Relaxed surfaces of Ag6Au7 (R-3m)

Miller indices refer to the conventional cell with roughly a = 5.4 Å, c = 29.2 Å. A slab's termination, or an adsorbate's site, needn't be the most stable one. Unless it was free, the lattice is the bulk crystal's, which may come from another functional.

A (0001) slab (12 Ag and 14 Au atoms), relaxed in r2SCAN with the first 12 atoms held:
26
Lattice="5.4892 0 0 -2.7446 4.7537 0 0 0 31.0067" pbc="T T F"
Ag 0 0 12.152
Ag 2.745 1.585 12.163
Ag 0 3.169 13.539
Au 1.385 0.8 14.543
Au 4.104 0.8 14.543
Au 2.745 3.155 14.543
Ag 0 3.169 16.464
Au 0 0 16.789
Ag 2.745 1.585 17.115
Au 0 1.599 19.036
Au -1.36 3.954 19.036
Au 1.36 3.954 19.036
Ag 0 0 7.379
Au 2.745 1.585 7.411
Ag 0 3.169 7.923
Au 1.369 0.791 9.762
Au 4.12 0.791 9.762
Au 2.745 3.173 9.762
Ag 0 3.169 10.792
Ag 2.745 1.585 20.121
Ag 0 0 21.398
Ag 0 3.169 21.396
Ag 2.745 1.585 22.972
Au 0 1.585 23.749
Au -1.372 3.961 23.749
Au 1.372 3.961 23.749

A (0001) slab (24 Ag and 28 Au atoms), relaxed in r2SCAN with the first 30 atoms held:
52
Lattice="5.4892 0 0 0 9.5075 0 0 0 32.9276" pbc="T T F"
Ag 0 0 12.152
Ag 2.745 1.585 12.163
Ag 2.745 4.754 12.152
Ag 0 6.338 12.163
Ag 0 3.169 13.539
Ag 2.745 7.923 13.539
Au 1.385 0.8 14.543
Au 4.104 0.8 14.543
Au 2.745 3.155 14.543
Au 1.36 5.553 14.543
Au 4.129 5.553 14.543
Au 0 7.908 14.543
Ag 0 3.169 16.464
Ag 2.745 7.923 16.464
Au 0 0 16.789
Au 2.745 4.754 16.789
Ag 2.745 1.585 17.115
Ag 0 6.338 17.115
Au 0 1.599 19.036
Au 1.36 3.954 19.036
Au 4.129 3.954 19.036
Au 2.745 6.353 19.036
Au 1.385 8.708 19.036
Au 4.104 8.708 19.036
Ag 2.745 1.585 20.04
Ag 0 6.338 20.04
Ag 0 0 21.427
Ag 0 3.169 21.416
Ag 2.745 4.754 21.427
Ag 2.745 7.923 21.416
Ag 0 0.117 7.386
Au 2.745 1.025 7.422
Au 0 6.858 7.376
Ag 2.745 7.745 7.893
Ag 0 2.895 8.153
Au 2.745 3.232 9.518
Au 1.38 5.582 9.563
Au 4.11 5.582 9.563
Au 1.363 0.884 9.852
Au 4.126 0.884 9.852
Au 0 7.967 9.88
Ag 2.745 7.917 10.769
Ag 0 3.402 10.852
Ag 2.745 1.587 22.64
Ag 0 6.341 22.941
Au 2.745 6.341 23.744
Au 1.381 3.932 23.833
Au 4.108 3.932 23.833
Au 1.382 8.747 23.835
Au 4.107 8.747 23.835
Au 0 1.586 23.995
Ag 2.745 1.586 25.249

A (10-14) slab (18 Ag and 21 Au atoms), relaxed in r2SCAN:
39
Lattice="5.4892 0 0 0 11.2246 0 0 0 25.2299" pbc="T T F"
Au 0 4.609 7.378
Ag 0 1.977 7.573
Ag 2.745 4.035 7.792
Ag 0 8.338 7.822
Au 1.386 10.825 8.27
Au 4.103 10.825 8.27
Au 2.745 8.492 8.362
Au 1.374 6.207 9.126
Au 4.115 6.207 9.126
Ag 2.745 1.866 9.516
Au 0 1.09 10.112
Ag 0 3.987 10.22
Ag 0 9.3 10.475
Au 2.745 7.583 11.107
Ag 2.745 10.693 11.171
Ag 2.745 4.746 11.292
Ag 0 6.638 11.677
Au 1.389 2.379 12.125
Au 4.1 2.379 12.125
Au 0 0 12.615
Au 1.389 8.845 13.104
Au 4.1 8.845 13.104
Ag 0 4.587 13.553
Ag 2.745 6.478 13.937
Ag 2.745 0.531 14.059
Au 2.745 3.642 14.122
Ag 0 1.925 14.755
Ag 0 7.238 15.01
Au 0 10.135 15.118
Ag 2.745 9.359 15.714
Au 1.374 5.017 16.104
Au 4.115 5.017 16.104
Au 2.745 2.732 16.867
Au 1.386 0.4 16.96
Au 4.103 0.4 16.96
Ag 0 2.887 17.408
Ag 2.745 7.19 17.438
Ag 0 9.247 17.657
Au 0 6.616 17.852

A (10-17) slab (24 Ag and 28 Au atoms), relaxed in r2SCAN with the first 20 atoms held:
52
Lattice="5.4892 0 0 -2.7446 14.4517 0 0 0 26.073" pbc="T T F"
Ag 2.745 0.867 11.05
Ag 0 2.973 11.001
Au 2.745 6.942 11.215
Au 0 10.803 11.513
Au 0 0.213 11.811
Ag 2.745 4.182 12.025
Ag 0 6.287 11.976
Au -1.385 8.749 12.725
Au 1.385 8.749 12.725
Ag 2.745 11.811 12.779
Au 1.385 2.054 13.348
Au 4.104 2.054 13.348
Ag 0 13.444 13.294
Ag 2.745 6.621 14.048
Ag 0 4.516 14.097
Au 0 10.59 14.262
Au 0 0 14.56
Au 2.745 3.861 14.858
Ag 2.745 9.936 15.023
Ag 0 7.83 15.072
Ag 0.002 6.833 7.817
Au -1.37 9.378 7.776
Au 1.38 9.38 7.776
Ag 2.748 11.905 7.964
Au 0.004 11.695 8.126
Au 0 3.068 8.239
Ag 2.75 0.002 8.31
Au 2.748 7.112 8.355
Ag 0.005 0.474 8.927
Ag 2.744 2.69 8.861
Au 1.361 5.076 9.634
Au 4.13 5.074 9.636
Ag 0.003 8.393 10.105
Au -1.376 12.826 10.304
Au 1.38 12.823 10.304
Ag 2.748 10.035 10.376
Ag 2.741 0.768 15.697
Au -1.369 12.429 15.769
Au 1.364 12.432 15.769
Ag -0.003 2.41 15.968
Au 1.359 5.729 16.437
Au 4.129 5.727 16.439
Ag -0.005 10.329 17.146
Ag 2.746 8.113 17.212
Au 2.741 3.692 17.717
Au 0 7.735 17.834
Ag 2.739 10.801 17.763
Au 2.741 13.56 17.947
Ag -0.003 13.35 18.109
Au 1.37 1.425 18.297
Au 4.109 1.423 18.297
Ag -0.002 3.97 18.256

A (1 0 -1 10) slab (30 Ag and 35 Au atoms), relaxed in r2SCAN with the first 21 atoms held:
65
Lattice="5.4892 0 0 0 18.3551 0 0 0 26.0489" pbc="T T F"
Ag 2.745 7.004 10.918
Au 1.36 2.28 11.135
Au 4.129 2.28 11.135
Ag 0 16.014 11.204
Au 2.745 12.065 11.651
Au 0 8.208 11.998
Au 2.745 4.35 12.346
Ag 0 0.401 12.793
Au 1.36 14.136 12.862
Au 4.129 14.136 12.862
Ag 2.745 9.411 13.079
Ag 0 3.831 13.205
Ag 2.745 16.688 13.191
Ag 0 11.108 13.317
Au 1.385 6.384 13.534
Au 4.104 6.384 13.534
Ag 2.745 1.763 13.603
Au 0 16.169 14.05
Au 2.745 12.312 14.398
Au 0 8.454 14.745
Ag 2.745 4.505 15.193
Au 0 0.729 7.403
Au 2.745 14.353 7.902
Ag 2.745 0.907 8.188
Ag 0 11.283 8.331
Ag 0 14.126 8.408
Au 1.38 5.863 8.511
Au 4.109 5.863 8.511
Ag 2.745 8.423 8.475
Au 1.374 16.685 8.495
Au 4.116 16.685 8.495
Ag 0 3.266 8.663
Ag 2.745 11.857 8.806
Au 0 8.183 8.938
Au 2.745 3.557 9.041
Au 0 0.176 10.031
Au 1.385 10.011 10.474
Au 4.105 10.011 10.474
Ag 2.745 15.139 10.575
Ag 0 12.654 10.811
Ag 2.745 18.069 10.801
Ag 0 5.438 10.952
Au 1.381 18.267 15.249
Au 4.108 18.267 15.249
Ag 0 13.292 15.372
Ag 2.745 14.97 15.399
Ag 0 2.457 15.482
Ag 2.745 7.874 15.584
Ag 0 5.442 15.782
Au 1.37 10.504 15.923
Au 4.119 10.504 15.923
Au 2.745 1.538 17.003
Au 0 16.611 17.074
Ag 2.745 16.958 17.464
Ag 0 8.639 17.597
Au 1.368 3.777 17.694
Au 4.121 3.777 17.694
Ag 0 1.008 17.78
Au 1.371 14.374 17.818
Au 4.118 14.374 17.818
Ag 2.745 6.314 17.934
Au 2.745 11.995 17.862
Ag 0 11.865 18.028
Ag 2.745 9.148 18.103
Au 0 6.103 18.452

A (11-26) slab (30 Ag and 35 Au atoms), relaxed in r2SCAN with the first 17 atoms held:
65
Lattice="9.5075 0 0 3.1692 10.768 0 0 0 26.2768" pbc="T T F"
Ag 4.754 8.946 11.481
Au 4.768 4.306 11.922
Au 9.493 9.81 11.993
Ag 9.507 5.17 12.434
Ag 1.585 0.694 12.972
Au 7.923 0.974 13.138
Au 2.37 3.6 13.114
Au 7.123 3.613 13.092
Ag 3.169 6.363 13.141
Ag 6.338 6.353 13.136
Au 7.138 9.116 13.163
Au 11.892 9.104 13.185
Ag 4.754 1.254 13.304
Ag 9.507 7.547 13.843
Au 9.522 2.907 14.284
Au 4.739 8.41 14.354
Ag 4.754 3.771 14.795
Ag 7.243 9.434 8.039
Au 4.861 8.131 8.228
Ag 11.991 9.424 8.245
Au 6.54 2.846 8.396
Ag 9.597 7.991 8.432
Au 4.121 1.497 8.48
Au 7.146 6.624 8.531
Au 8.853 1.489 8.617
Ag 1.638 3.056 8.636
Au 2.565 6.638 8.576
Ag 4.263 4.326 8.651
Ag 9.621 10.735 8.92
Au 1.709 0.108 9.147
Au 9.549 5.357 9.323
Ag 4.951 6.471 10.358
Au 7.2 4.621 10.498
Au 2.354 4.885 10.69
Au 7.176 10.29 10.664
Au 12.019 10.533 10.793
Ag 6.154 1.877 10.978
Au 3.001 2.074 10.954
Ag 10.959 7.56 11.027
Ag 9.512 2.651 11.134
Ag 8.05 7.435 11.06
Ag 9.503 10.066 15.143
Ag 8.056 5.157 15.25
Ag 10.965 5.282 15.217
Ag 0.184 0.071 15.299
Au 6.506 10.642 15.323
Au 6.996 2.184 15.484
Au 2.331 2.426 15.613
Au 7.154 7.831 15.587
Au 11.815 8.096 15.779
Ag 4.556 6.246 15.919
Au 9.466 7.359 16.954
Au 4.629 1.84 17.13
Ag 9.394 1.982 17.356
Ag 5.244 8.39 17.626
Ag 7.869 9.66 17.64
Au 6.993 0.46 17.659
Au 2.361 6.092 17.745
Au 6.942 6.078 17.7
Au 2.217 0.452 17.797
Ag 9.418 4.725 17.845
Au 2.967 9.87 17.881
Ag 7.024 3.293 18.032
Au 4.647 4.586 18.049
Ag 2.265 3.282 18.238

A (01-18) slab (48 Ag and 56 Au atoms), relaxed in r2SCAN with the first 38 atoms held:
104
Lattice="10.9783 0 0 0 15.7008 0 0 0 25.6192" pbc="T T F"
Ag 0 2.736 10.944
Ag 5.489 2.736 10.944
Au 2.745 14.479 10.875
Au 8.234 14.479 10.875
Ag 2.745 4.827 11.12
Ag 8.234 4.827 11.12
Ag 0 15.06 11.694
Ag 5.489 15.06 11.694
Ag 2.745 1.45 11.87
Ag 8.234 1.45 11.87
Au 0 5.408 11.939
Au 5.489 5.408 11.939
Ag 2.745 9.496 12.138
Ag 8.234 9.496 12.138
Au 1.36 12.543 12.29
Au 4.129 12.543 12.29
Au 6.849 12.543 12.29
Au 9.619 12.543 12.29
Au 0 8.025 12.81
Au 5.489 8.025 12.81
Au 1.36 3.506 13.329
Au 4.129 3.506 13.329
Au 6.849 3.506 13.329
Au 9.619 3.506 13.329
Ag 2.745 6.553 13.482
Ag 8.234 6.553 13.482
Au 0 10.641 13.68
Au 5.489 10.641 13.68
Ag 2.745 14.599 13.749
Ag 8.234 14.599 13.749
Ag 0 0.989 13.925
Ag 5.489 0.989 13.925
Ag 2.745 11.222 14.499
Ag 8.234 11.222 14.499
Au 2.745 1.57 14.744
Au 8.234 1.57 14.744
Ag 0 13.313 14.675
Ag 5.489 13.313 14.675
Au 0 14.18 7.6
Au 1.354 11.459 7.685
Au 9.625 11.459 7.685
Au 4.161 11.408 7.835
Au 6.818 11.408 7.835
Au 0 2.719 8.22
Au 5.489 2.738 8.236
Ag 2.769 13.88 8.151
Ag 8.209 13.88 8.151
Ag 5.489 8.901 8.346
Ag 0 8.979 8.295
Ag 2.747 5.935 8.513
Ag 8.232 5.935 8.513
Au 2.728 9.094 8.639
Au 8.25 9.094 8.639
Ag 2.731 3.097 8.908
Ag 8.247 3.097 8.908
Ag 0 5.258 9.11
Ag 5.489 5.296 9.105
Au 1.363 0.518 9.227
Au 9.615 0.518 9.227
Ag 5.489 13.625 9.157
Au 4.127 0.576 9.342
Au 6.851 0.576 9.342
Ag 0 12.791 9.857
Au 2.715 11.501 10.143
Au 8.263 11.501 10.143
Au 1.373 7.453 10.434
Au 9.605 7.453 10.434
Au 4.107 7.471 10.452
Au 6.871 7.471 10.452
Ag 5.489 10.346 10.777
Ag 0 10.138 10.855
Ag 0 5.704 14.842
Ag 5.489 5.911 14.765
Au 1.382 8.578 15.167
Au 4.116 8.596 15.185
Au 6.863 8.596 15.185
Au 9.596 8.578 15.167
Au 2.774 4.549 15.476
Au 8.204 4.549 15.476
Ag 5.489 3.259 15.763
Au 1.362 15.473 16.277
Au 9.616 15.473 16.277
Au 4.126 15.531 16.392
Au 6.852 15.531 16.392
Ag 0 2.424 16.463
Ag 0 10.753 16.514
Ag 5.489 10.791 16.509
Ag 2.758 12.953 16.712
Ag 8.22 12.953 16.712
Au 2.761 6.955 16.981
Au 8.217 6.955 16.981
Ag 2.743 10.114 17.106
Ag 8.236 10.114 17.106
Ag 0 7.148 17.274
Ag 5.489 7.07 17.324
Au 0 13.312 17.383
Au 5.489 13.331 17.399
Ag 2.72 2.169 17.468
Ag 8.258 2.169 17.468
Au 1.328 4.641 17.785
Au 9.65 4.641 17.785
Au 4.136 4.59 17.934
Au 6.843 4.59 17.934
Au 5.489 1.869 18.02
